Relaxed point defects in Sr4Bi2O (I4mm)

Each is one defect in a periodic cell, named by the atoms that it adds and removes. Nearby atoms may have rearranged, and its site needn't be the most stable one. Unless it was free, the lattice is the bulk crystal's, which may come from another functional.

One Sr vacancy (Bi18O9Sr35), relaxed in r2SCAN+rVV10:
62
Lattice="-7.4917 -7.4917 -8.764 -14.9834 0 -17.528 14.9834 14.9834 0" pbc="T T T"
Bi -19.884 -4.994 -25.97
O -7.492 7.33 -23.696
O -17.492 -2.514 -23.555
Sr -5.149 7.705 -23.446
O -12.469 2.497 -23.339
Bi -14.983 -0.027 -20.972
Bi -9.944 5.038 -20.988
Bi -4.929 9.989 -20.909
Sr -12.46 2.497 -20.562
Sr -7.492 2.497 -20.402
Sr -2.514 7.497 -20.445
Sr -10.005 -0.005 -17.514
Sr -4.979 5 -17.514
Sr -4.98 9.989 -17.543
Sr 0 9.989 -17.52
Bi -12.471 -2.494 -17.087
Bi -7.492 2.497 -17.076
Bi -2.512 7.489 -17.087
O 0 9.989 -14.873
O -10 0.017 -14.791
O -4.983 4.978 -14.791
Sr -12.502 -4.994 -14.658
Sr -7.492 -0.011 -14.665
Sr -9.977 2.497 -14.663
Sr -5.006 2.497 -14.663
Sr -2.343 4.781 -14.682
Sr -7.492 5.006 -14.665
Sr 0 7.503 -14.687
Sr -2.481 9.989 -14.658
Sr 0 12.475 -14.687
O -10.006 -4.994 -14.575
Sr -10.053 -2.45 -14.643
Sr -4.931 7.444 -14.643
Bi -7.492 -2.47 -12.208
Bi -7.492 2.497 -12.222
Bi -2.452 7.448 -12.224
Bi 2.452 7.448 -12.224
Bi 2.452 12.53 -12.224
Bi -2.562 2.497 -12.145
Sr -10.015 -4.994 -11.798
Sr -4.978 0.005 -11.681
Sr 0 4.874 -11.722
Sr -4.978 4.989 -11.681
Sr -2.512 2.497 -8.779
Sr -2.513 -2.492 -8.75
Sr 2.513 7.486 -8.75
Sr 7.492 7.615 -8.675
Sr 7.492 12.363 -8.675
Bi 4.901 9.989 -8.442
Bi -4.98 -0.003 -8.323
Bi 0 0.024 -8.312
Bi 0 4.971 -8.312
Bi 4.98 4.997 -8.323
O 7.492 12.648 -6.168
O 2.509 7.508 -6.027
Sr -2.561 -0.048 -5.879
Sr 0 2.497 -5.86
Sr 2.561 5.042 -5.879
Sr 5.149 7.705 -5.918
Sr 9.835 12.273 -5.918
Sr 7.492 7.613 -2.958
Sr 12.469 12.481 -2.917

One interstitial H atom (Bi4HO2Sr8, net moment 0.5 μB), relaxed in r2SCAN+rVV10 with the lattice free:
15
Lattice="-4.9805 0 0 -4.9805 -5.0628 0 -9.9611 -10.1256 17.4275" pbc="T T T"
Bi -7.445 -2.542 0.427
O -9.935 -5.073 2.799
Sr -4.954 -2.542 2.82
Sr -7.445 -5.073 2.864
Bi -12.425 -7.604 5.283
H -7.445 -5.073 5.253
Sr -9.935 -5.073 5.746
Sr -12.425 -7.604 8.706
Bi -14.916 -10.136 9.129
Sr -12.425 -10.136 11.542
O -12.425 -7.604 11.456
Sr -9.935 -7.604 11.546
Bi -14.916 -10.136 13.976
Sr -17.406 -12.667 14.506
Sr -14.916 -10.136 17.395

Se in place of one Bi atom (Bi15O8SeSr32, charge +1), loosely relaxed in r2SCAN+rVV10:
56
Lattice="-9.9889 0 0 0 -9.9889 0 -4.9945 -4.9945 17.528" pbc="T T T"
Sr -9.985 -9.986 0.009
Sr -5.008 -9.984 0.023
Sr -9.984 -5 0.023
Sr -5.006 -4.998 0.014
Bi -7.479 -7.48 0.447
Bi -2.516 -7.481 0.464
Bi -7.482 -2.508 0.453
Bi -2.517 -2.508 0.461
O -9.992 -9.987 2.614
O -4.995 -9.988 2.756
O -9.992 -4.992 2.755
O -4.997 -4.993 2.806
Sr -7.511 -9.988 2.865
Sr -2.48 -9.986 2.879
Sr -9.99 -7.507 2.871
Sr -4.999 -7.497 2.879
Sr -7.502 -4.995 2.876
Sr -2.492 -4.997 2.886
Sr -9.988 -2.476 2.875
Sr -5.001 -2.489 2.882
Bi -7.513 -7.515 5.342
Bi -2.476 -7.518 5.336
Bi -7.515 -2.475 5.341
Bi -2.471 -2.472 5.335
Sr -4.994 -9.989 5.842
Sr -9.992 -4.996 5.841
Sr -4.994 -4.998 5.829
Sr -9.993 -9.991 6.082
Sr -2.546 -7.442 8.745
Sr -7.446 -2.545 8.748
Sr -7.451 -7.445 8.76
Sr -2.543 -2.541 8.758
Bi -4.996 -9.986 9.176
Bi -9.992 -4.994 9.177
Bi -4.991 -4.995 9.185
Se -9.992 -9.99 9.341
O -12.468 -12.465 11.347
O -7.504 -12.468 11.341
O -12.471 -7.501 11.341
O -7.507 -7.504 11.347
Sr -9.987 -12.485 11.568
Sr -4.995 -12.48 11.599
Sr -12.487 -9.982 11.569
Sr -7.493 -9.985 11.568
Sr -9.989 -7.49 11.568
Sr -4.994 -7.495 11.599
Sr -12.481 -4.99 11.599
Sr -7.497 -4.99 11.598
Bi -9.986 -9.994 14.011
Bi -4.993 -9.99 14.042
Bi -9.991 -4.993 14.042
Bi -4.993 -4.997 14.041
Sr -12.481 -12.483 14.713
Sr -7.493 -12.483 14.7
Sr -12.484 -7.494 14.707
Sr -7.493 -7.496 14.697

Se in place of one Bi atom (Bi15O8SeSr32, charge -1, atomic moments summing to 0.5 μB), loosely relaxed in r2SCAN+rVV10:
56
Lattice="-9.9889 0 0 0 -9.9889 0 -4.9945 -4.9945 17.528" pbc="T T T"
Bi -2.518 -2.512 0.349
Bi -7.493 -7.486 0.446
Bi -2.516 -7.487 0.405
Bi -7.494 -2.509 0.409
O -10 -9.998 2.489
O -5.001 -9.993 2.639
O -9.997 -4.998 2.638
O -5.016 -5.011 2.713
Sr -2.486 -9.997 2.81
Sr -2.502 -5.008 2.819
Sr -10.003 -2.484 2.812
Sr -5.009 -2.497 2.825
Sr -7.525 -9.996 2.894
Sr -10.002 -7.521 2.889
Sr -5.003 -7.512 2.863
Sr -7.516 -5.001 2.864
Bi -2.523 -2.527 5.234
Bi -7.536 -7.543 5.304
Bi -2.461 -7.505 5.291
Bi -7.502 -2.465 5.289
Sr -5.018 -5.018 5.814
Sr -4.877 -9.984 5.928
Sr -9.986 -4.88 5.926
Sr -10.152 -10.15 6.361
Sr -2.569 -2.569 8.65
Sr -7.518 -12.47 8.727
Sr -12.474 -7.518 8.726
Sr -7.491 -7.488 8.66
Bi -5.095 -9.948 9.213
Bi -9.959 -5.086 9.213
Bi -5.029 -5.021 9.16
Se -9.757 -9.751 9.501
O -12.452 -12.453 11.218
O -7.508 -12.466 11.415
O -12.468 -7.509 11.414
Sr -9.985 -12.452 11.493
Sr -4.982 -12.471 11.518
Sr -12.455 -9.984 11.494
Sr -12.475 -4.984 11.518
Sr -4.981 -7.478 11.622
Sr -7.478 -4.978 11.623
Sr -7.474 -9.966 11.659
Sr -9.968 -7.474 11.659
O -7.47 -7.467 11.885
Bi -10.028 -10.027 14.044
Bi -4.927 -10.022 14.04
Bi -10.019 -4.933 14.039
Bi -4.939 -4.943 14.032
Sr -7.458 -7.456 14.497
Sr -7.488 -12.485 14.623
Sr -12.486 -7.489 14.62
Sr -12.475 -12.474 14.686
Sr -9.999 -9.999 17.503
Sr -5.008 -10.002 17.513
Sr -10.001 -4.997 17.514
Sr -5 -4.988 17.497

Se in place of one Bi atom (Bi15O8SeSr32, charge -3), loosely relaxed in r2SCAN+rVV10:
56
Lattice="-9.9889 0 0 0 -9.9889 0 -4.9945 -4.9945 17.528" pbc="T T T"
Bi -2.529 -7.476 0.408
Bi -7.494 -2.518 0.4
Bi -2.527 -2.514 0.392
Bi -7.496 -7.473 0.451
O -10 -9.998 2.466
O -4.998 -9.999 2.627
O -10.003 -4.996 2.638
Sr -2.482 -10.011 2.835
O -5.015 -5.013 2.799
Sr -10.011 -2.479 2.841
Sr -7.528 -10.008 2.885
Sr -10.005 -7.526 2.887
Sr -5 -7.521 2.879
Sr -7.525 -4.995 2.879
Sr -2.502 -5.006 2.871
Sr -5.006 -2.496 2.87
Bi -2.513 -2.52 5.244
Bi -7.535 -7.55 5.269
Bi -2.449 -7.518 5.304
Bi -7.507 -2.463 5.299
Sr -5.026 -5.027 5.826
Sr -4.853 -9.983 5.989
Sr -9.975 -4.864 5.977
Sr -10.165 -10.171 6.478
Sr -7.494 -7.486 8.555
Sr -7.491 -12.472 8.724
Sr -12.448 -7.517 8.72
Sr -2.608 -2.609 8.667
Bi -5.135 -9.939 9.242
Bi -9.967 -5.13 9.248
Bi -5.05 -5.047 9.184
Se -9.677 -9.623 9.508
O -12.468 -12.469 11.225
O -7.504 -12.464 11.432
Sr -9.989 -12.42 11.403
Sr -12.424 -9.994 11.417
O -12.472 -7.511 11.513
Sr -4.986 -12.464 11.558
Sr -12.468 -4.988 11.553
Sr -7.498 -4.976 11.634
Sr -7.491 -9.959 11.68
Sr -9.962 -7.477 11.707
Sr -4.984 -7.497 11.653
O -7.466 -7.459 12.019
Bi -10.027 -10.057 14.062
Bi -4.917 -10.042 14.059
Bi -10.021 -4.921 14.059
Bi -4.928 -4.937 14.053
Sr -7.474 -7.47 14.517
Sr -7.521 -12.47 14.598
Sr -12.483 -7.512 14.571
Sr -12.469 -12.464 14.674
Sr -10.008 -9.996 17.494
Sr -5.008 -9.991 17.518
Sr -10.006 -4.997 17.526
Sr -5.005 -4.999 17.498

Se in place of one Bi atom (Bi15O8SeSr32, charge -2, atomic moments summing to 0.2 μB), loosely relaxed in r2SCAN+rVV10:
56
Lattice="-9.9889 0 0 0 -9.9889 0 -4.9945 -4.9945 17.528" pbc="T T T"
Bi -2.514 -7.484 0.407
Bi -7.493 -2.506 0.405
Bi -2.516 -2.509 0.364
Bi -7.492 -7.48 0.461
O -9.998 -9.993 2.473
O -4.995 -9.988 2.612
O -9.993 -4.99 2.622
O -5.01 -5.004 2.694
Sr -2.484 -9.995 2.816
Sr -5 -7.507 2.85
Sr -2.498 -5 2.83
Sr -10.008 -2.479 2.809
Sr -5 -2.49 2.816
Sr -7.518 -9.996 2.883
Sr -9.999 -7.513 2.881
Sr -7.513 -4.989 2.855
Bi -2.53 -2.529 5.217
Bi -7.527 -7.532 5.284
Bi -2.463 -7.491 5.283
Bi -7.491 -2.462 5.282
Sr -5.019 -5.012 5.821
Sr -4.857 -9.987 5.963
Sr -9.985 -4.858 5.958
Sr -10.167 -10.159 6.401
Sr -7.497 -7.498 8.614
Sr -7.528 -12.448 8.737
Sr -12.458 -7.524 8.739
Sr -2.572 -2.577 8.66
Bi -5.109 -9.938 9.229
Bi -9.949 -5.1 9.224
Bi -5.042 -5.032 9.172
Se -9.706 -9.712 9.512
O -12.455 -12.46 11.199
O -7.501 -12.465 11.437
O -12.465 -7.507 11.438
Sr -4.982 -12.463 11.526
Sr -9.983 -12.441 11.455
Sr -12.436 -9.991 11.47
Sr -12.468 -4.986 11.537
Sr -4.984 -7.496 11.632
Sr -7.489 -4.98 11.642
Sr -7.482 -9.957 11.686
Sr -9.955 -7.483 11.672
O -7.461 -7.46 11.984
Bi -10.02 -10.029 14.047
Bi -4.912 -10.02 14.036
Bi -10.011 -4.921 14.034
Bi -4.929 -4.935 14.018
Sr -7.455 -7.45 14.501
Sr -7.496 -12.471 14.617
Sr -12.479 -7.492 14.61
Sr -12.465 -12.464 14.701
Sr -10.002 -14.975 17.51
Sr -4.994 -14.97 17.494
Sr -9.994 -9.992 17.497
Sr -5.006 -9.997 17.512

Se in place of one Bi atom (Bi15O8SeSr32, atomic moments summing to 0.2 μB), relaxed in r2SCAN+rVV10:
56
Lattice="-9.9889 0 0 0 -9.9889 0 -4.9945 -4.9945 17.528" pbc="T T T"
Bi -2.524 -7.488 0.439
Bi -7.496 -2.523 0.425
Bi -2.525 -2.522 0.382
Bi -7.494 -7.486 0.462
O -10.005 -10.003 2.505
O -5.009 -9.999 2.711
O -10.006 -5.003 2.691
Sr -2.489 -10.008 2.846
O -5.013 -5.016 2.796
Sr -10.012 -2.491 2.821
Sr -5.008 -2.506 2.834
Sr -7.53 -10.004 2.858
Sr -10.006 -7.523 2.887
Sr -5.008 -7.512 2.865
Sr -7.519 -5.004 2.873
Sr -2.503 -5.005 2.864
Bi -7.545 -7.544 5.316
Bi -2.471 -7.535 5.335
Bi -7.504 -2.477 5.287
Bi -2.524 -2.496 5.261
Sr -5.001 -9.997 5.832
Sr -5.01 -5.016 5.796
Sr -10.001 -4.898 5.901
Sr -10.022 -10.145 6.238
Sr -7.495 -7.467 8.667
Sr -2.536 -2.614 8.682
Sr -7.513 -2.51 8.708
Sr -2.499 -7.422 8.752
Bi -4.998 -9.96 9.155
Bi -9.961 -5.077 9.208
Bi -5.021 -5.023 9.165
Se -9.841 -9.753 9.441
O -12.448 -12.453 11.21
O -7.497 -12.449 11.321
O -12.463 -7.49 11.369
Sr -4.979 -12.47 11.534
Sr -9.977 -12.445 11.483
Sr -12.458 -9.979 11.528
Sr -7.473 -9.968 11.603
Sr -9.974 -7.473 11.645
Sr -4.973 -7.474 11.617
Sr -12.466 -4.973 11.585
Sr -7.483 -4.968 11.617
O -7.469 -7.476 11.769
Bi -10.004 -10.017 14.019
Bi -4.942 -10.013 14.028
Bi -9.999 -4.931 14.038
Bi -4.951 -4.94 14.03
Sr -7.47 -7.472 14.504
Sr -12.467 -12.47 14.705
Sr -7.489 -12.472 14.668
Sr -12.477 -7.487 14.654
Sr -9.992 -9.993 17.501
Sr -5.017 -9.998 17.523
Sr -9.99 -5.005 17.523
Sr -5.017 -4.997 17.51

Se in place of one Bi atom (Bi15O8SeSr32, charge +1), relaxed in HSE06:
56
Lattice="-9.9889 0 0 0 -9.9889 0 -4.9945 -4.9945 17.528" pbc="T T T"
Sr -9.99 -9.987 0.026
Sr -4.999 -9.987 0.027
Sr -9.991 -4.992 0.027
Sr -4.999 -4.993 0.001
Bi -7.478 -7.47 0.475
Bi -2.517 -7.471 0.47
Bi -7.477 -2.512 0.473
Bi -2.518 -2.513 0.471
O -9.991 -9.988 2.575
O -4.996 -9.988 2.756
O -9.99 -4.994 2.755
Sr -7.51 -9.987 2.87
Sr -2.483 -9.988 2.872
Sr -9.989 -7.509 2.871
Sr -4.997 -7.499 2.894
Sr -7.501 -4.994 2.893
O -4.996 -4.993 2.875
Sr -2.492 -4.992 2.896
Sr -9.99 -2.481 2.87
Sr -4.996 -2.49 2.895
Bi -7.525 -7.527 5.339
Bi -2.465 -7.524 5.34
Bi -7.525 -2.463 5.339
Bi -2.465 -2.466 5.339
Sr -4.994 -4.994 5.816
Sr -4.994 -9.989 5.851
Sr -9.988 -4.995 5.852
Sr -9.988 -9.99 6.139
Sr -7.443 -7.437 8.746
Sr -2.553 -7.436 8.742
Sr -7.438 -2.549 8.741
Sr -2.551 -2.545 8.75
Bi -4.996 -9.986 9.173
Bi -9.99 -4.991 9.173
Bi -4.997 -4.991 9.181
Se -9.992 -9.985 9.354
O -12.47 -12.469 11.296
O -7.508 -12.47 11.294
O -12.471 -7.507 11.295
O -7.51 -7.508 11.292
Sr -9.99 -12.481 11.561
Sr -4.996 -12.481 11.595
Sr -12.484 -9.988 11.561
Sr -7.496 -9.99 11.561
Sr -9.991 -7.493 11.561
Sr -4.996 -7.492 11.595
Sr -12.484 -4.995 11.594
Sr -7.495 -4.995 11.595
Bi -9.99 -9.988 14.014
Bi -4.993 -9.99 14.042
Bi -9.988 -4.996 14.042
Bi -4.993 -4.995 14.047
Sr -12.485 -12.487 14.713
Sr -7.491 -12.488 14.716
Sr -12.486 -7.493 14.715
Sr -7.491 -7.494 14.713

Se in place of one Bi atom (Bi15O8SeSr32, atomic moments summing to 0.2 μB), relaxed in HSE06:
56
Lattice="-9.9889 0 0 0 -9.9889 0 -4.9945 -4.9945 17.528" pbc="T T T"
Bi -2.526 -7.485 0.444
Bi -7.491 -2.521 0.427
Bi -2.527 -2.522 0.376
Bi -7.491 -7.483 0.465
O -10.005 -10.001 2.494
O -5.007 -9.997 2.706
O -10.003 -5 2.68
Sr -2.489 -10.004 2.843
O -5.012 -5.015 2.797
Sr -10.011 -2.49 2.813
Sr -5.004 -2.505 2.835
Sr -7.53 -10.001 2.853
Sr -10.006 -7.522 2.884
Sr -5.005 -7.511 2.866
Sr -7.518 -5.005 2.869
Sr -2.502 -5.005 2.86
Bi -7.546 -7.543 5.318
Bi -2.465 -7.531 5.333
Bi -7.508 -2.478 5.292
Bi -2.516 -2.497 5.265
Sr -4.993 -9.988 5.834
Sr -5.009 -5.021 5.792
Sr -10.001 -4.907 5.91
Sr -10.033 -10.141 6.252
Sr -7.492 -7.463 8.671
Sr -2.556 -2.624 8.69
Sr -7.489 -2.519 8.706
Sr -2.501 -7.424 8.752
Bi -5.009 -9.955 9.161
Bi -9.955 -5.068 9.207
Bi -5.024 -5.023 9.169
Se -9.83 -9.749 9.438
O -12.449 -12.454 11.212
O -7.501 -12.45 11.308
O -12.466 -7.492 11.371
Sr -4.984 -12.465 11.533
Sr -9.98 -12.446 11.486
Sr -12.46 -9.981 11.523
Sr -7.478 -9.968 11.607
Sr -9.974 -7.476 11.643
Sr -4.977 -7.479 11.624
Sr -12.465 -4.975 11.588
Sr -7.485 -4.97 11.622
O -7.471 -7.477 11.76
Bi -10.004 -10.02 14.019
Bi -4.944 -10.015 14.028
Bi -10.002 -4.933 14.042
Bi -4.952 -4.941 14.028
Sr -7.467 -7.478 14.5
Sr -12.471 -12.474 14.71
Sr -7.488 -12.472 14.675
Sr -12.482 -7.488 14.66
Sr -9.992 -9.994 17.494
Sr -5.015 -9.997 17.524
Sr -9.991 -5.002 17.521
Sr -5.015 -4.995 17.507

Se in place of one Bi atom (Bi15O8SeSr32, charge -1, atomic moments summing to 0.5 μB), relaxed in HSE06:
56
Lattice="-9.9889 0 0 0 -9.9889 0 -4.9945 -4.9945 17.528" pbc="T T T"
Bi -2.515 -7.484 0.407
Bi -7.49 -2.51 0.407
Bi -2.517 -2.511 0.36
Bi -7.49 -7.483 0.452
O -9.998 -9.995 2.47
O -4.995 -9.989 2.616
O -9.992 -4.992 2.617
O -5.011 -5.008 2.711
Sr -2.483 -9.996 2.805
Sr -7.512 -4.996 2.848
Sr -2.498 -5.002 2.817
Sr -10 -2.481 2.804
Sr -5.005 -2.493 2.817
Sr -7.52 -9.994 2.875
Sr -9.996 -7.516 2.876
Sr -5.002 -7.509 2.851
Bi -2.525 -2.529 5.225
Bi -7.532 -7.537 5.305
Bi -2.459 -7.492 5.284
Bi -7.49 -2.463 5.286
Sr -5.015 -5.016 5.824
Sr -4.865 -9.986 5.954
Sr -9.986 -4.871 5.952
Sr -10.162 -10.163 6.387
Sr -7.496 -7.491 8.636
Sr -7.527 -12.473 8.722
Sr -2.49 -7.522 8.722
Sr -2.566 -2.566 8.658
Bi -5.108 -9.948 9.223
Bi -9.957 -5.101 9.222
Bi -5.037 -5.029 9.168
Se -9.738 -9.735 9.502
O -12.457 -12.455 11.205
O -7.512 -12.469 11.418
O -12.472 -7.511 11.418
Sr -9.988 -12.453 11.482
Sr -4.987 -12.471 11.532
Sr -12.457 -9.987 11.482
Sr -12.475 -4.988 11.532
Sr -4.984 -7.486 11.63
Sr -7.488 -4.979 11.63
Sr -7.482 -9.969 11.664
Sr -9.97 -7.48 11.663
O -7.473 -7.47 11.891
Bi -10.03 -10.031 14.034
Bi -4.93 -10.026 14.033
Bi -10.024 -4.932 14.033
Bi -4.942 -4.943 14.022
Sr -7.468 -7.466 14.499
Sr -7.497 -12.485 14.628
Sr -12.485 -7.498 14.631
Sr -12.473 -12.475 14.705
Sr -10 -9.991 17.508
Sr -5.001 -9.995 17.52
Sr -10.002 -4.997 17.52
Sr -4.993 -4.991 17.502

Se in place of one Bi atom (Bi15O8SeSr32, charge -3), relaxed in HSE06:
56
Lattice="-9.9889 0 0 0 -9.9889 0 -4.9945 -4.9945 17.528" pbc="T T T"
Sr -0.012 -4.999 0.001
Sr -5.01 -0.006 0.001
Bi -7.486 -7.474 0.439
Bi -2.517 -7.479 0.386
Bi -7.487 -2.509 0.377
Bi -2.516 -2.512 0.363
O -10 -9.998 2.436
O -4.992 -9.99 2.567
O -9.992 -4.99 2.582
O -5.013 -5.011 2.735
Sr -2.481 -9.995 2.825
Sr -10 -2.48 2.829
Sr -7.52 -9.996 2.891
Sr -9.994 -7.516 2.894
Sr -4.993 -7.513 2.874
Sr -7.516 -4.986 2.872
Sr -2.497 -4.998 2.851
Sr -4.999 -2.493 2.854
Bi -2.521 -2.525 5.215
Bi -7.54 -7.553 5.268
Bi -2.435 -7.491 5.28
Bi -7.491 -2.443 5.281
Sr -5.03 -5.036 5.841
Sr -4.799 -9.964 6.059
Sr -9.962 -4.81 6.053
Sr -10.202 -10.218 6.589
Sr -7.485 -7.477 8.593
Sr -2.496 -7.509 8.706
Sr -2.624 -2.623 8.666
Sr -7.499 -2.485 8.722
Bi -5.041 -5.05 9.191
Bi -5.147 -9.93 9.273
Bi -9.956 -5.161 9.276
Se -9.647 -9.623 9.549
O -12.482 -12.481 11.226
Sr -10 -12.431 11.386
Sr -12.443 -10.003 11.401
O -7.521 -12.481 11.488
Sr -4.999 -12.464 11.534
Sr -12.474 -5.003 11.541
O -12.488 -7.525 11.575
Sr -7.486 -9.962 11.696
Sr -9.964 -7.484 11.707
Sr -4.997 -7.496 11.659
Sr -7.501 -4.989 11.65
O -7.469 -7.463 12.029
Bi -10.04 -10.06 14.057
Bi -4.931 -10.048 14.055
Bi -10.037 -4.93 14.054
Bi -4.944 -4.937 14.052
Sr -12.493 -7.524 14.536
Sr -7.462 -7.453 14.503
Sr -7.527 -12.482 14.573
Sr -12.467 -12.465 14.67
Sr -10.004 -9.99 17.504
Sr -4.993 -4.988 17.497

Se in place of one Bi atom (Bi15O8SeSr32, charge -2, atomic moments summing to 0.2 μB), relaxed in HSE06:
56
Lattice="-9.9889 0 0 0 -9.9889 0 -4.9945 -4.9945 17.528" pbc="T T T"
Bi -2.511 -7.481 0.401
Bi -7.491 -2.503 0.398
Bi -2.51 -2.505 0.366
Bi -7.491 -7.48 0.452
O -9.994 -9.989 2.454
O -4.99 -9.983 2.581
O -9.988 -4.985 2.59
O -5.008 -5.003 2.681
Sr -2.48 -9.994 2.809
Sr -4.997 -7.505 2.85
Sr -2.494 -4.997 2.825
Sr -10.001 -2.476 2.806
Sr -4.999 -2.487 2.817
Sr -7.514 -9.993 2.882
Sr -9.995 -7.509 2.885
Sr -7.51 -4.988 2.851
Bi -2.533 -2.532 5.21
Bi -7.524 -7.529 5.281
Bi -2.454 -7.478 5.282
Bi -7.479 -2.454 5.283
Sr -5.024 -5.022 5.842
Sr -4.83 -9.979 5.995
Sr -9.978 -4.83 5.993
Sr -10.191 -10.19 6.447
Sr -7.493 -7.492 8.597
Sr -7.53 -12.455 8.724
Sr -12.465 -7.52 8.728
Sr -2.587 -2.592 8.667
Bi -5.128 -9.944 9.237
Bi -9.952 -5.123 9.235
Bi -5.045 -5.037 9.171
Se -9.678 -9.684 9.52
O -12.462 -12.463 11.199
O -7.507 -12.467 11.443
Sr -9.989 -12.436 11.442
O -12.468 -7.511 11.443
Sr -4.989 -12.467 11.532
Sr -12.44 -9.993 11.45
Sr -12.471 -4.991 11.538
Sr -4.983 -7.495 11.638
Sr -7.494 -4.978 11.641
Sr -7.486 -9.958 11.69
Sr -9.957 -7.487 11.682
O -7.459 -7.457 11.989
Bi -10.032 -10.039 14.047
Bi -4.912 -10.029 14.042
Bi -10.024 -4.92 14.041
Bi -4.927 -4.932 14.031
Sr -7.46 -7.457 14.502
Sr -7.506 -12.474 14.603
Sr -12.477 -7.507 14.605
Sr -12.462 -12.465 14.695
Sr -9.992 -9.985 17.504
Sr -5.003 -9.989 17.512
Sr -9.997 -4.991 17.511
Sr -4.992 -4.984 17.491
